Relaxed structures from a DFT study of one Mo atom on free-standing monolayer 1H-MoS2 with one S vacancy in the upper face, at 2% biaxial tension

They can include metastable forms and reference structures, such as a clean host or a free molecule. Learned potentials proposed many of the starting structures, and made any amorphous part.

A slab (Mo28S53), relaxed in r2SCAN+rVV10:
81
Lattice="14.5613 8.407 0 -14.5613 8.407 0 0 0 17" pbc="T T F"
S 0.017 0.012 6.769
S -1.607 2.901 6.837
S 11.267 8.382 6.839
S -4.847 2.819 6.935
S 4.856 2.819 6.931
S 1.634 2.868 6.862
S -9.689 5.615 6.936
S -3.24 5.63 6.941
S 3.247 5.64 6.934
S 6.462 5.623 6.943
S 9.669 5.593 6.908
S 0.01 5.678 6.908
S -11.304 8.412 6.883
S -8.094 8.421 6.949
S -1.62 8.44 6.941
S 8.086 8.431 6.943
S 1.63 8.45 6.943
S -6.485 11.211 6.943
S -3.243 11.215 6.933
S 0.006 11.231 6.93
S 3.242 11.237 6.948
S -1.649 13.997 6.861
S 1.645 14.022 6.881
S -6.465 5.619 6.955
S -4.86 8.42 6.955
S 4.86 8.438 6.956
S 6.481 11.228 6.955
Mo -1.597 0.946 8.26
Mo 1.579 0.962 8.345
Mo -0.025 14.995 8.343
Mo 0.022 3.78 8.404
Mo -11.331 6.563 8.441
Mo -3.243 14.938 8.405
Mo -6.457 3.75 8.488
Mo -3.212 3.744 8.452
Mo 3.233 3.755 8.451
Mo 6.464 3.751 8.478
Mo -8.09 6.555 8.485
Mo -4.848 6.553 8.491
Mo -1.612 6.566 8.468
Mo 1.625 6.574 8.467
Mo 4.854 6.562 8.484
Mo 8.089 6.553 8.469
Mo 9.735 9.349 8.454
Mo -9.731 9.359 8.464
Mo -6.481 9.353 8.489
Mo -3.238 9.362 8.483
Mo 0.003 9.373 8.477
Mo 3.24 9.376 8.489
Mo 6.482 9.362 8.492
Mo -4.862 12.153 8.467
Mo -1.617 12.168 8.45
Mo 1.61 12.186 8.463
Mo 4.859 12.168 8.485
S -1.515 2.728 9.923
S 1.571 2.767 9.947
S 11.468 8.387 9.927
S -1.59 14.099 9.946
S -4.815 2.803 10.001
S 4.833 2.816 10.003
S -9.727 5.637 10.007
S -6.467 5.619 10.025
S -3.212 5.601 10.007
S 0.01 5.617 9.981
S 3.228 5.615 10.005
S 6.474 5.622 10.014
S 9.722 5.622 9.982
S -11.438 8.428 9.96
S -8.118 8.426 10.017
S -4.854 8.424 10.024
S -1.614 8.43 10.013
S 1.618 8.436 10.016
S 4.858 8.431 10.025
S 8.125 8.421 10.008
S -6.477 11.227 10.016
S -3.23 11.243 10.004
S 6.481 11.231 10.026
S -0.003 11.253 10.002
S 3.224 11.257 10.017
S 1.562 14.129 9.959
Mo -0.223 0.15 10.231

A slab (Mo28S53, net moment 2 μB), relaxed in r2SCAN+rVV10:
81
Lattice="14.5613 8.407 0 -14.5613 8.407 0 0 0 17" pbc="T T F"
Mo 1.587 0.916 6.196
S -1.663 2.852 7.633
S 1.616 2.901 7.595
S -11.241 8.357 7.594
S 1.638 13.948 7.633
S 4.868 2.811 7.704
S -6.47 5.606 7.722
S -3.253 5.629 7.713
S -0.017 5.643 7.697
S 3.246 5.626 7.712
S 6.476 5.609 7.726
S 9.706 5.604 7.717
S -8.066 8.406 7.711
S -4.855 8.415 7.731
S -1.627 8.421 7.723
S 1.62 8.409 7.722
S 4.86 8.402 7.731
S 8.083 8.404 7.722
S 11.286 8.408 7.663
S 14.475 8.357 7.662
S -6.466 11.212 7.726
S -3.242 11.206 7.721
S -0.003 11.193 7.713
S 3.248 11.182 7.713
S 6.479 11.195 7.724
S 9.692 11.215 7.713
S -1.637 13.978 7.662
S 4.879 13.978 7.697
Mo 1.605 0.927 9.1
Mo -1.641 1 9.128
Mo 0.046 14.893 9.128
Mo -3.241 3.749 9.231
Mo -0.036 3.739 9.191
Mo 3.237 3.738 9.221
Mo -8.094 6.538 9.247
Mo -1.629 6.55 9.25
Mo 1.615 6.536 9.247
Mo 11.344 6.551 9.226
Mo -9.706 9.342 9.221
Mo 9.711 9.342 9.241
Mo -1.616 12.146 9.241
Mo 1.626 12.133 9.231
Mo 4.858 12.129 9.25
Mo 3.221 14.914 9.191
Mo -6.474 3.737 9.258
Mo 6.471 3.737 9.253
Mo -4.86 6.546 9.263
Mo 4.855 6.535 9.263
Mo 8.095 6.539 9.26
Mo -6.474 9.344 9.263
Mo -3.239 9.35 9.267
Mo -0.001 9.339 9.258
Mo 3.238 9.333 9.263
Mo 6.477 9.335 9.268
Mo -4.851 12.149 9.26
S 1.557 2.725 10.686
S -1.593 2.772 10.745
S -11.423 8.393 10.686
S 11.406 8.43 10.733
S 1.605 14.049 10.744
S -1.558 14.07 10.732
S -4.842 2.802 10.781
S 4.833 2.791 10.771
S -6.482 5.607 10.795
S -3.237 5.602 10.789
S -0.01 5.581 10.763
S 3.224 5.582 10.784
S 6.475 5.599 10.798
S 9.735 5.621 10.782
S -8.116 8.409 10.784
S -4.859 8.413 10.804
S -1.618 8.409 10.798
S 1.615 8.397 10.795
S 4.856 8.4 10.804
S 8.109 8.405 10.797
S -6.475 11.216 10.797
S -3.228 11.227 10.797
S 0.005 11.22 10.78
S 3.232 11.21 10.789
S 6.473 11.208 10.798
S 4.829 14.015 10.763

A slab (Mo28S53, net moment 4 μB), relaxed in r2SCAN+rVV10:
81
Lattice="14.5613 8.407 0 -14.5613 8.407 0 0 0 17" pbc="T T F"
Mo -0.008 1.818 6.191
S 1.697 2.827 7.605
S -1.699 2.881 7.579
S -11.305 8.408 7.642
S 11.28 8.383 7.634
S 1.646 13.949 7.639
S -0.022 16.722 7.646
S -6.48 5.615 7.722
S -3.266 5.644 7.704
S 0.003 5.646 7.673
S 3.262 5.624 7.712
S 6.478 5.605 7.732
S -8.09 8.413 7.721
S -4.868 8.421 7.732
S -1.626 8.421 7.716
S 1.627 8.415 7.716
S 4.864 8.407 7.73
S 8.081 8.404 7.716
S -9.678 11.217 7.719
S -6.472 11.21 7.733
S -3.247 11.199 7.722
S 0.001 11.195 7.713
S 3.249 11.19 7.714
S 6.469 11.205 7.722
S 9.674 11.221 7.703
S -4.865 13.999 7.714
S -1.645 13.961 7.659
S 4.866 14.002 7.703
Mo -1.635 0.977 9.079
Mo -12.957 9.312 9.122
Mo 0.036 14.877 9.129
Mo -0.002 3.736 9.151
Mo 3.259 3.746 9.236
Mo -3.262 3.763 9.222
Mo -1.624 6.543 9.233
Mo 1.623 6.539 9.236
Mo -9.727 9.341 9.238
Mo 9.717 9.344 9.224
Mo -1.619 12.137 9.24
Mo 1.629 12.135 9.236
Mo -3.221 14.945 9.213
Mo 3.218 14.95 9.198
Mo -6.481 3.742 9.254
Mo -8.099 6.544 9.253
Mo 4.861 6.542 9.266
Mo 8.097 6.541 9.259
Mo -4.866 6.552 9.261
Mo -6.484 9.346 9.271
Mo -3.241 9.344 9.265
Mo 0.002 9.338 9.252
Mo 3.242 9.338 9.262
Mo 6.479 9.342 9.265
Mo -8.083 12.144 9.269
Mo -4.852 12.143 9.264
Mo 4.851 12.141 9.252
S 1.565 2.737 10.683
S -1.581 2.767 10.684
S 0 5.564 10.735
S -11.433 8.402 10.726
S 11.426 8.43 10.702
S -1.569 14.059 10.733
S 1.601 14.055 10.744
S -4.843 2.802 10.771
S 4.84 2.797 10.789
S -6.484 5.609 10.795
S -3.235 5.604 10.78
S 3.229 5.596 10.788
S 6.481 5.609 10.804
S 9.737 5.621 10.781
S -8.123 8.409 10.793
S -4.862 8.412 10.806
S -1.615 8.397 10.788
S 1.617 8.395 10.789
S 4.861 8.409 10.804
S 8.12 8.414 10.788
S -6.47 11.214 10.809
S -3.227 11.218 10.798
S 0.005 11.215 10.78
S 3.234 11.214 10.792
S 6.47 11.216 10.797
S 4.822 14.028 10.767

A slab (Mo28S53, net moment 2 μB), relaxed in r2SCAN+rVV10:
81
Lattice="14.5613 8.407 0 -14.5613 8.407 0 0 0 17" pbc="T T F"
S 2.173 13.529 6.611
S -11.509 8.286 6.924
S -9.439 5.46 7.027
S -0.218 0.384 7.051
S 4.808 2.796 7.11
S 1.584 2.923 7.06
S -1.734 2.99 7.104
S -8.096 8.385 7.1
S 3.34 11.015 7.125
S -0.036 11.145 7.094
S -6.485 11.215 7.14
S -6.406 5.582 7.181
S 3.219 5.609 7.184
S 6.438 5.592 7.178
S 9.658 5.603 7.151
S -3.263 5.672 7.186
S -0.029 5.654 7.177
S 4.872 8.348 7.213
S -4.861 8.426 7.155
S -1.638 8.415 7.17
S 1.624 8.373 7.186
S 8.067 8.394 7.225
S 11.181 8.443 7.176
S 6.533 11.126 7.197
S -3.22 11.249 7.155
S 9.684 11.217 7.227
S -1.407 14.215 7.372
Mo 1.02 15.3 7.523
Mo 3.471 14.776 8.424
Mo 1.483 1.081 8.505
Mo 1.66 12.01 8.519
Mo -1.8 1.142 8.649
Mo -9.782 9.295 8.569
Mo 3.19 3.714 8.675
Mo -3.283 3.829 8.736
Mo -0.046 3.768 8.676
Mo -8.049 6.515 8.664
Mo 1.6 6.529 8.727
Mo 4.836 6.498 8.742
Mo 8.053 6.505 8.73
Mo 11.208 6.521 8.735
Mo -4.856 6.582 8.725
Mo -1.642 6.574 8.726
Mo -6.503 9.344 8.661
Mo -0.005 9.335 8.693
Mo 3.256 9.273 8.735
Mo -3.255 9.372 8.695
Mo -8.13 12.11 8.672
Mo -1.573 12.117 8.698
Mo 4.909 12.082 8.67
Mo -4.867 12.155 8.689
Mo 6.466 9.293 8.766
Mo 9.663 9.347 8.772
Mo 8.091 12.138 8.751
Mo -0.722 15.723 9.187
S 1.463 14.197 9.607
S -11.46 8.302 9.964
S 1.536 2.741 10.205
S -0.025 5.607 10.25
S -8.18 8.417 10.154
S -1.635 8.448 10.244
S -4.892 8.462 10.233
S -9.763 11.106 10.165
S -6.504 11.192 10.205
S -3.223 11.227 10.224
S 0.058 11.234 10.186
S 3.215 11.217 10.185
S 4.872 13.976 10.18
S -4.869 2.83 10.296
S -1.655 2.877 10.256
S 3.203 5.548 10.255
S 6.438 5.532 10.256
S -6.475 5.634 10.257
S 9.643 5.572 10.27
S -3.258 5.678 10.284
S 1.593 8.393 10.261
S 4.842 8.354 10.301
S 8.07 8.362 10.303
S 11.358 8.393 10.274
S 6.463 11.186 10.274
S -1.749 13.969 10.389

A slab (Mo28S53, net moment 2 μB), relaxed in r2SCAN+rVV10:
81
Lattice="14.5613 8.407 0 -14.5613 8.407 0 0 0 17" pbc="T T F"
S -1.652 3.022 6.815
S 1.619 3.022 6.815
S -0.016 0.17 6.875
S -0.016 5.775 6.925
S -6.411 5.553 7.031
S 6.38 5.553 7.031
S -3.259 5.674 6.979
S 3.227 5.673 6.98
S -11.393 8.307 7.048
S 11.36 8.308 7.049
S -8.155 8.355 7.046
S -4.92 8.403 7.024
S 4.888 8.402 7.025
S 8.123 8.355 7.046
S -1.655 8.489 6.989
S 1.623 8.489 6.989
S -9.77 11.146 7.018
S -6.596 11.123 7.036
S 6.565 11.122 7.035
S 9.738 11.146 7.017
S -3.344 11.185 7.03
S 3.313 11.184 7.029
S -0.016 11.287 7.015
S -5.109 13.86 6.963
S -1.898 13.935 6.965
S 1.869 13.933 6.962
S 5.079 13.859 6.962
Mo -1.535 1.3 8.386
Mo 1.501 1.3 8.386
Mo -0.016 3.897 8.424
Mo -3.218 3.793 8.5
Mo 3.185 3.792 8.5
Mo -1.633 6.617 8.503
Mo 1.601 6.617 8.503
Mo -0.016 9.401 8.527
Mo -1.251 15.574 8.527
Mo 1.223 15.574 8.522
Mo 6.369 3.678 8.573
Mo -8.021 6.466 8.577
Mo -4.844 6.544 8.556
Mo 4.812 6.543 8.556
Mo 7.99 6.466 8.578
Mo -9.796 9.285 8.561
Mo -6.553 9.284 8.582
Mo -3.3 9.338 8.551
Mo 3.269 9.337 8.551
Mo 6.521 9.283 8.582
Mo 9.764 9.285 8.561
Mo -5.014 12.065 8.577
Mo -1.709 12.112 8.553
Mo 1.677 12.112 8.551
Mo 4.983 12.065 8.577
Mo 8.16 12.085 8.573
Mo -3.601 14.685 8.559
Mo 3.571 14.683 8.558
S -1.547 2.95 10.038
S 1.514 2.95 10.038
S -0.016 5.703 10.023
S -11.66 8.351 9.982
S 11.626 8.351 9.982
S -4.761 2.756 10.08
S 4.729 2.755 10.08
S -6.392 5.557 10.11
S -3.207 5.639 10.061
S 3.175 5.638 10.061
S 6.36 5.557 10.111
S -8.179 8.353 10.11
S -4.893 8.391 10.106
S 4.861 8.39 10.106
S 8.147 8.352 10.11
S -1.633 8.453 10.063
S 1.601 8.453 10.063
S -6.601 11.127 10.125
S 6.569 11.127 10.125
S -3.322 11.171 10.091
S 3.29 11.171 10.09
S -0.015 11.252 10.069
S -1.843 13.919 10.128
S 1.812 13.919 10.124
S -5.09 13.87 10.185
S 5.059 13.87 10.185

A slab (Mo28S53, net moment 2 μB), relaxed in r2SCAN+rVV10:
81
Lattice="14.5613 8.407 0 -14.5613 8.407 0 0 0 17" pbc="T T F"
S -2.195 13.523 6.611
S 11.487 8.28 6.923
S 9.417 5.454 7.027
S 0.196 0.379 7.053
S -4.831 2.79 7.109
S -1.607 2.918 7.059
S 1.711 2.984 7.105
S 8.073 8.379 7.099
S -3.363 11.009 7.125
S 0.013 11.14 7.093
S 6.462 11.209 7.14
S 4.854 2.804 7.228
S -9.681 5.598 7.151
S -6.461 5.587 7.177
S -3.243 5.604 7.183
S 0.006 5.648 7.176
S 6.384 5.576 7.181
S 3.24 5.666 7.186
S -4.896 8.343 7.212
S -11.205 8.437 7.177
S -8.091 8.388 7.225
S -1.647 8.368 7.185
S 1.615 8.409 7.17
S 4.838 8.42 7.155
S -6.556 11.12 7.197
S 3.197 11.243 7.154
S 1.384 14.208 7.372
Mo -1.043 15.294 7.524
Mo -3.493 14.77 8.424
Mo -1.507 1.077 8.504
Mo -1.683 12.004 8.519
Mo 9.759 9.289 8.568
Mo 1.778 1.136 8.65
Mo -3.214 3.709 8.674
Mo 0.023 3.763 8.675
Mo 3.26 3.823 8.736
Mo -11.231 6.514 8.735
Mo -8.076 6.499 8.73
Mo -4.859 6.492 8.741
Mo -1.623 6.523 8.725
Mo 8.026 6.509 8.664
Mo 1.619 6.569 8.725
Mo 4.834 6.576 8.725
Mo -3.279 9.268 8.735
Mo -0.019 9.329 8.692
Mo 6.481 9.338 8.66
Mo 3.232 9.366 8.695
Mo -4.931 12.077 8.67
Mo 1.55 12.111 8.698
Mo 4.844 12.149 8.688
Mo 8.107 12.105 8.671
Mo 6.447 3.725 8.751
Mo -9.686 9.341 8.772
Mo -6.489 9.287 8.766
Mo 0.701 15.717 9.188
S -1.485 14.19 9.607
S 11.438 8.297 9.963
S -1.56 2.736 10.205
S 0.002 5.601 10.249
S 1.612 8.443 10.243
S 8.157 8.411 10.153
S 4.869 8.456 10.233
S 9.74 11.101 10.164
S -3.238 11.211 10.185
S -0.081 11.227 10.185
S 3.201 11.22 10.223
S 6.481 11.187 10.204
S -4.894 13.971 10.18
S 4.846 2.825 10.296
S 1.631 2.873 10.257
S -6.461 5.526 10.256
S -3.226 5.542 10.254
S 6.452 5.628 10.257
S 3.235 5.673 10.284
S -4.865 8.348 10.3
S -11.381 8.387 10.275
S -8.093 8.356 10.304
S -1.617 8.387 10.26
S -6.486 11.181 10.274
S 4.896 13.973 10.27
S 1.726 13.962 10.389

A slab (Mo28S53), relaxed in r2SCAN+rVV10:
81
Lattice="14.5613 8.407 0 -14.5613 8.407 0 0 0 17" pbc="T T F"
S 0.013 0.008 6.768
S 11.265 8.378 6.846
S -1.673 13.975 6.846
S -4.846 2.804 6.937
S 1.629 2.834 6.875
S 4.856 2.804 6.927
S -1.604 2.851 6.864
S -9.674 5.595 6.926
S 0.007 5.638 6.926
S 3.236 5.615 6.94
S 6.452 5.604 6.939
S 9.658 5.576 6.902
S -11.292 8.401 6.875
S -8.08 8.402 6.941
S 8.073 8.412 6.936
S -6.482 11.193 6.939
S -3.239 11.194 6.935
S 0.005 11.216 6.936
S 1.667 14 6.864
S -6.454 5.6 6.953
S -3.23 5.6 6.952
S -4.848 8.397 6.957
S -1.615 8.414 6.952
S 1.622 8.425 6.953
S 4.847 8.417 6.956
S 3.235 11.218 6.952
S 6.479 11.209 6.952
Mo 12.957 9.308 8.298
Mo -0.021 14.975 8.298
Mo 1.595 0.921 8.353
Mo 0.02 3.741 8.428
Mo 11.301 6.525 8.396
Mo -11.311 6.554 8.428
Mo -6.458 3.731 8.486
Mo -3.21 3.712 8.465
Mo 3.232 3.728 8.456
Mo 6.465 3.733 8.474
Mo -8.081 6.536 8.479
Mo -4.841 6.53 8.495
Mo -1.609 6.539 8.482
Mo 1.62 6.548 8.479
Mo 4.846 6.541 8.485
Mo 8.078 6.535 8.463
Mo -9.717 9.342 8.456
Mo -6.473 9.334 8.485
Mo -3.234 9.342 8.488
Mo 6.473 9.343 8.488
Mo 9.718 9.333 8.451
Mo 0.002 9.356 8.486
Mo 3.233 9.357 8.494
Mo -4.862 12.136 8.463
Mo -1.62 12.157 8.451
Mo 1.61 12.178 8.465
Mo 4.858 12.151 8.482
S -1.523 2.689 9.947
S 11.423 8.375 9.931
S -1.597 14.113 9.931
S 1.567 14.151 9.947
S 1.581 2.728 9.956
S 4.839 2.794 10.001
S -9.718 5.622 9.999
S -6.465 5.599 10.025
S -3.211 5.575 10.017
S 0.009 5.587 9.999
S 3.226 5.589 10.011
S 6.469 5.602 10.012
S 9.713 5.608 9.975
S -11.408 8.412 9.956
S -8.108 8.407 10.011
S -4.851 8.405 10.026
S -1.612 8.411 10.023
S 1.616 8.416 10.025
S 4.852 8.411 10.026
S 8.111 8.402 10.004
S -6.475 11.209 10.012
S -3.23 11.231 10.004
S -0.004 11.246 10.004
S 3.222 11.246 10.017
S 6.477 11.213 10.023
S 9.737 11.188 10.004
Mo 14.387 8.307 10.232

A slab (Mo28S53), relaxed in r2SCAN+rVV10:
81
Lattice="14.5613 8.407 0 -14.5613 8.407 0 0 0 17" pbc="T T F"
S -0.056 0.406 6.666
S -1.695 3.229 6.675
S 1.665 2.906 6.882
S -3.307 5.774 6.934
S 0.022 5.764 6.926
S 11.252 8.389 6.893
S 9.657 11.234 6.946
S -6.505 5.618 6.999
S 3.263 5.626 6.998
S 6.468 5.575 7.027
S -11.385 8.373 6.986
S -8.142 8.398 7.024
S 1.659 8.433 7.025
S 4.906 8.366 7.036
S 8.099 8.391 7.01
S -4.919 8.452 7.008
S -1.629 8.472 7.002
S 3.331 11.108 7.049
S -9.724 11.185 7.015
S -6.51 11.196 7.033
S -3.272 11.191 7.035
S 6.486 11.176 7.025
S -4.913 13.946 6.995
S 0.033 11.181 7.095
S 1.749 13.805 7.058
S -1.599 13.978 7.08
S 4.86 13.974 7.059
Mo -1.732 1.435 8.136
Mo 1.53 1.045 8.359
Mo -3.284 3.889 8.415
Mo -0.021 3.86 8.376
Mo -6.465 3.741 8.53
Mo 3.213 3.752 8.516
Mo -4.899 6.589 8.528
Mo -1.641 6.599 8.494
Mo 1.637 6.566 8.526
Mo -9.78 9.313 8.546
Mo 9.742 9.358 8.486
Mo -0.933 16.033 8.452
Mo -8.092 6.532 8.561
Mo 4.87 6.508 8.566
Mo 8.088 6.515 8.56
Mo -6.531 9.34 8.567
Mo -3.282 9.335 8.557
Mo 0.015 9.313 8.577
Mo 3.307 9.274 8.591
Mo 6.517 9.312 8.572
Mo -1.673 12.041 8.613
Mo 1.775 11.972 8.642
Mo -8.121 12.121 8.567
Mo -4.894 12.118 8.58
Mo 4.906 12.085 8.591
Mo -3.357 14.846 8.555
Mo 3.23 14.877 8.596
Mo 0.241 14.288 8.799
S -1.631 2.962 9.901
S 11.613 8.468 9.906
S -4.798 2.83 10.01
S 1.489 2.803 9.958
S -0.014 5.631 10.004
S -3.261 5.666 10.03
S -11.529 8.438 10.004
S 4.788 2.779 10.077
S -9.66 5.586 10.106
S -6.466 5.603 10.081
S 3.216 5.586 10.079
S 6.468 5.578 10.105
S 9.647 5.578 10.138
S 4.923 8.346 10.122
S -8.16 8.398 10.097
S -4.907 8.412 10.096
S -1.642 8.394 10.082
S 1.641 8.369 10.108
S 8.181 8.408 10.076
S -3.294 11.144 10.131
S 0.012 11.123 10.139
S -6.521 11.189 10.115
S 6.542 11.184 10.11
S 3.374 11.073 10.171
S -1.722 13.858 10.2
S 1.898 13.794 10.334

A slab (Mo28S53, net moment 2 μB), relaxed in r2SCAN+rVV10:
81
Lattice="14.5613 8.407 0 -14.5613 8.407 0 0 0 17" pbc="T T F"
S 0.183 0.701 6.524
S -1.637 3.052 6.931
S 1.738 3.041 7.001
S 11.606 8.234 6.967
S -11.307 8.441 7.033
S -4.804 2.785 7.059
S 4.863 2.835 7.117
S -6.478 5.594 7.094
S 6.463 5.603 7.131
S -3.247 5.674 7.116
S 3.265 5.69 7.127
S 0.02 5.757 7.091
S -8.112 8.41 7.111
S 4.884 8.423 7.122
S 8.163 8.386 7.081
S 3.244 11.21 7.112
S 6.494 11.202 7.076
S -1.902 13.626 7.095
S -4.935 13.912 7.126
S 4.818 14.018 7.095
S -4.901 8.38 7.163
S -1.627 8.45 7.195
S 1.615 8.474 7.168
S -3.342 11.075 7.204
S -6.52 11.17 7.154
S 1.469 14.087 7.187
S -0.024 11.223 7.289
Mo -0.648 15.581 7.401
Mo -1.412 1.206 8.341
Mo 1.576 1.136 8.387
Mo 0.027 3.849 8.544
Mo -3.211 3.772 8.597
Mo 3.261 3.812 8.648
Mo -8.11 6.529 8.626
Mo 8.089 6.534 8.649
Mo -11.358 6.599 8.626
Mo 6.539 9.346 8.62
Mo 9.843 9.309 8.555
Mo -9.744 9.364 8.626
Mo 4.875 12.131 8.628
Mo 8.12 12.116 8.602
Mo -3.289 14.788 8.627
Mo 6.447 3.734 8.68
Mo -4.889 6.512 8.666
Mo -1.619 6.569 8.679
Mo 1.644 6.598 8.675
Mo 4.876 6.569 8.669
Mo -6.532 9.309 8.692
Mo -3.309 9.261 8.746
Mo 3.279 9.364 8.676
Mo -4.94 12.065 8.721
Mo 1.74 12.154 8.744
Mo 0.006 9.345 8.751
Mo -1.823 11.982 8.837
Mo -0.139 14.152 9.221
S 11.627 8.428 9.953
S -1.511 2.817 10.08
S 1.559 2.817 10.09
S -9.714 5.622 10.14
S 8.218 8.441 10.13
S -11.5 8.502 10.07
S 9.774 11.147 10.11
S 4.819 2.802 10.198
S -6.502 5.55 10.168
S -3.242 5.581 10.187
S 0.021 5.624 10.175
S 3.253 5.647 10.213
S 6.474 5.624 10.204
S 9.627 5.586 10.213
S -4.947 8.323 10.246
S -8.173 8.376 10.19
S 1.668 8.43 10.242
S 4.933 8.435 10.19
S -6.562 11.165 10.247
S 3.342 11.19 10.234
S 6.523 11.203 10.152
S -1.627 8.379 10.267
S -3.421 11.051 10.335
S 0.031 11.225 10.273
S 1.843 14.011 10.387
S -2.004 13.799 10.476

A slab (Mo28S53, net moment 2 μB), relaxed in r2SCAN+rVV10:
81
Lattice="14.5613 8.407 0 -14.5613 8.407 0 0 0 17" pbc="T T F"
S -3.246 5.972 6.679
S 1.805 13.851 6.704
S -6.461 5.628 6.827
S 8.036 8.333 6.848
S -11.292 8.384 6.83
S -8.077 8.418 6.849
S -4.858 8.567 6.848
S 3.288 11.108 6.85
S 6.495 11.179 6.849
S 4.929 13.959 6.825
S 1.577 2.735 6.902
S -1.731 2.974 6.921
S 3.183 5.572 6.894
S 6.435 5.579 6.884
S 9.691 5.613 6.891
S 4.825 8.35 6.874
S 1.583 8.356 6.911
S -1.593 8.503 6.897
S -9.716 11.185 6.865
S -6.474 11.249 6.875
S -0.002 11.208 6.902
S 9.651 11.167 6.868
S -3.182 11.276 6.915
S -1.625 13.995 6.914
S -0.027 5.526 6.952
S 0.055 16.683 6.987
S 11.554 8.488 7.226
Mo -3.383 4.184 8.187
Mo -4.882 6.695 8.343
Mo 0.287 14.735 8.279
Mo 3.304 14.881 8.339
Mo -6.46 3.746 8.369
Mo 3.235 3.688 8.41
Mo -8.061 6.535 8.37
Mo 4.816 6.497 8.422
Mo 8.045 6.501 8.439
Mo -1.648 6.626 8.398
Mo -12.884 9.24 8.381
Mo -9.698 9.308 8.393
Mo 3.232 9.28 8.419
Mo 6.444 9.298 8.402
Mo -6.487 9.39 8.401
Mo -3.229 9.418 8.438
Mo -8.112 12.128 8.413
Mo 1.7 12.072 8.377
Mo 4.888 12.093 8.383
Mo -4.857 12.163 8.434
Mo -0.003 3.598 8.492
Mo 1.575 6.491 8.454
Mo 9.508 9.226 8.48
Mo 0.012 9.363 8.453
Mo -1.569 12.196 8.458
Mo -3.341 14.883 8.515
Mo -2.712 1.976 8.804
Mo 13.367 8.214 9.008
S -4.716 2.829 9.914
S -6.441 5.633 9.892
S -3.292 5.771 9.905
S -11.323 8.311 9.918
S -8.086 8.39 9.927
S -4.878 8.491 9.944
S -9.71 11.163 9.942
S 3.287 11.152 9.937
S 6.508 11.197 9.919
S 1.77 13.929 9.912
S 4.906 13.978 9.898
S 1.706 2.694 9.952
S -0.085 5.521 9.958
S 3.204 5.551 9.965
S 6.421 5.563 9.964
S 7.95 8.348 10.013
S 1.609 8.371 9.979
S 4.831 8.366 9.954
S -1.617 8.456 9.973
S -6.492 11.219 9.957
S 0.057 11.245 9.969
S -3.205 11.277 9.982
S -4.928 13.955 10.016
S -1.446 14.334 9.999
S 11.098 8.3 10.183
S -0.992 1.954 10.321

A slab (Mo28S53, net moment 2 μB), relaxed in r2SCAN+rVV10:
81
Lattice="14.5613 8.407 0 -14.5613 8.407 0 0 0 17" pbc="T T F"
S 1.92 13.863 6.807
S -11.214 8.381 6.943
S 0.169 16.7 6.928
S 1.612 2.779 6.988
S -1.633 3.022 6.981
S -9.541 5.543 6.98
S 6.361 5.52 7.046
S -6.372 5.575 7.03
S 3.194 5.568 7.039
S 0.011 5.684 7.023
S -3.197 5.882 6.953
S 11.122 8.239 6.999
S 4.819 8.347 7.039
S 7.914 8.272 6.983
S -8.042 8.373 7.022
S 1.624 8.429 7.021
S -4.839 8.491 7.041
S -1.586 8.533 7.021
S 3.342 11.139 6.995
S -9.735 11.161 7.037
S -6.523 11.168 7.046
S 6.569 11.158 7.032
S -3.213 11.273 7.041
S 0.03 11.262 7.003
S -5.059 13.88 6.98
S -1.613 14.132 7.019
S -4.678 2.727 7.1
Mo -12.843 9.24 8.43
Mo 0.438 14.755 8.365
Mo 0.038 3.792 8.533
Mo -11.18 6.477 8.473
Mo 13.033 7.803 8.494
Mo 1.734 12.111 8.501
Mo 4.947 12.099 8.54
Mo -1.57 12.22 8.544
Mo -2.825 1.7 8.558
Mo -6.384 3.708 8.567
Mo 3.198 3.68 8.563
Mo -3.139 4.182 8.564
Mo 7.953 6.437 8.593
Mo -7.996 6.502 8.552
Mo 4.789 6.483 8.588
Mo -4.812 6.635 8.574
Mo 1.61 6.571 8.566
Mo -1.595 6.695 8.566
Mo 9.421 9.103 8.579
Mo -9.679 9.278 8.556
Mo -6.48 9.333 8.582
Mo 3.247 9.318 8.563
Mo 6.431 9.278 8.581
Mo -3.208 9.427 8.577
Mo 0.035 9.418 8.555
Mo -8.15 12.081 8.59
Mo -4.913 12.102 8.588
Mo -3.574 14.745 8.57
S 1.563 2.646 10.032
S -4.691 2.744 10.035
S -11.328 8.313 10.044
S -1.471 14.248 9.998
S -1.625 3.018 10.117
S 6.355 5.519 10.14
S -9.61 5.565 10.063
S -6.394 5.577 10.099
S 3.17 5.554 10.111
S 0.009 5.658 10.088
S 11.2 8.266 10.126
S -8.073 8.353 10.108
S 1.618 8.439 10.104
S 4.805 8.365 10.119
S -4.835 8.486 10.12
S -1.57 8.535 10.114
S -9.762 11.133 10.108
S -6.521 11.161 10.132
S 3.309 11.19 10.078
S 6.545 11.186 10.095
S -3.183 11.292 10.104
S 0.056 11.297 10.068
S 1.82 13.976 10.062
S -3.192 5.874 10.184
S 7.922 8.282 10.191
S -5.034 13.889 10.193
